Relaxed structures: PoAlGaS4

In PoAlGaS4, every S atom was replaced by O, Se or Te. Each began in the structure of PoAlGaS4, and the atoms and the lattice relaxed within its symmetry.

PoAlGaS4 (I-4), relaxed in r2SCAN+D4 (our DFT code):
{"group": "I-4", "cell": {"a": 7.428, "c": 6.079}, "sites": [["Al", "2d", 0, 0.5, 0.75], ["Ga", "2c", 0, 0.5, 0.25], ["Po", "2a", 0, 0, 0], ["S", "8g", 0.1598, 0.664, 0.9974]]}

PoAlGaS4 (I-4), relaxed in SCAN+rVV10 (VASP):
{"group": "I-4", "cell": {"a": 7.385, "c": 6.077}, "sites": [["Al", "2d", 0, 0.5, 0.75], ["Ga", "2c", 0, 0.5, 0.25], ["Po", "2a", 0, 0, 0], ["S", "8g", 0.1622, 0.6636, 0.9972]]}

PoAlGaO4 (I-4m2), relaxed in PBEsol (VASP):
{"group": "I-4m2", "cell": {"a": 7.088, "c": 5.286}, "sites": [["Al", "2c", 0, 0.5, 0.25], ["Ga", "2d", 0, 0.5, 0.75], ["O", "8i", 0, 0.3229, 0.0101], ["Po", "2a", 0, 0, 0]]}

PoAlGaO4 (I-4m2), relaxed in r2SCAN+D4 (our DFT code):
{"group": "I-4m2", "cell": {"a": 7.082, "c": 5.247}, "sites": [["Al", "2c", 0, 0.5, 0.25], ["Ga", "2d", 0, 0.5, 0.75], ["O", "8i", 0, 0.3235, 0.0103], ["Po", "2a", 0, 0, 0]]}

PoAlGaO4 (I-4m2), relaxed in SCAN+rVV10 (VASP):
{"group": "I-4m2", "cell": {"a": 7.073, "c": 5.254}, "sites": [["Al", "2c", 0, 0.5, 0.25], ["Ga", "2d", 0, 0.5, 0.75], ["O", "8i", 0, 0.3233, 0.011], ["Po", "2a", 0, 0, 0]]}

PoAlGaSe4 (I-4), relaxed in PBEsol (VASP):
{"group": "I-4", "cell": {"a": 7.543, "c": 6.359}, "sites": [["Al", "2d", 0, 0.5, 0.75], ["Ga", "2c", 0, 0.5, 0.25], ["Po", "2a", 0, 0, 0], ["Se", "8g", 0.1635, 0.3193, 0.5011]]}

PoAlGaSe4 (I-4), relaxed in r2SCAN+D4 (our DFT code):
{"group": "I-4", "cell": {"a": 7.669, "c": 6.367}, "sites": [["Al", "2d", 0, 0.5, 0.75], ["Ga", "2c", 0, 0.5, 0.25], ["Po", "2a", 0, 0, 0], ["Se", "8g", 0.164, 0.3281, 0.5016]]}

PoAlGaSe4 (I-4), relaxed in SCAN+rVV10 (VASP):
{"group": "I-4", "cell": {"a": 7.636, "c": 6.373}, "sites": [["Al", "2d", 0, 0.5, 0.75], ["Ga", "2c", 0, 0.5, 0.25], ["Po", "2a", 0, 0, 0], ["Se", "8g", 0.1636, 0.326, 0.5021]]}

PoAlGaTe4 (I-4), relaxed in PBEsol (VASP):
{"group": "I-4", "cell": {"a": 7.978, "c": 6.82}, "sites": [["Al", "2d", 0, 0.5, 0.75], ["Ga", "2c", 0, 0.5, 0.25], ["Po", "2a", 0, 0, 0], ["Te", "8g", 0.1662, 0.307, 0.4996]]}

PoAlGaTe4 (I-4), relaxed in r2SCAN+D4 (our DFT code):
{"group": "I-4", "cell": {"a": 8.151, "c": 6.876}, "sites": [["Al", "2d", 0, 0.5, 0.75], ["Ga", "2c", 0, 0.5, 0.25], ["Po", "2a", 0, 0, 0], ["Te", "8g", 0.1665, 0.3181, 0.5]]}

PoAlGaTe4 (I-4), relaxed in SCAN+rVV10 (VASP):
{"group": "I-4", "cell": {"a": 8.092, "c": 6.871}, "sites": [["Al", "2d", 0, 0.5, 0.75], ["Ga", "2c", 0, 0.5, 0.25], ["Po", "2a", 0, 0, 0], ["Te", "8g", 0.1666, 0.3152, 0.5002]]}
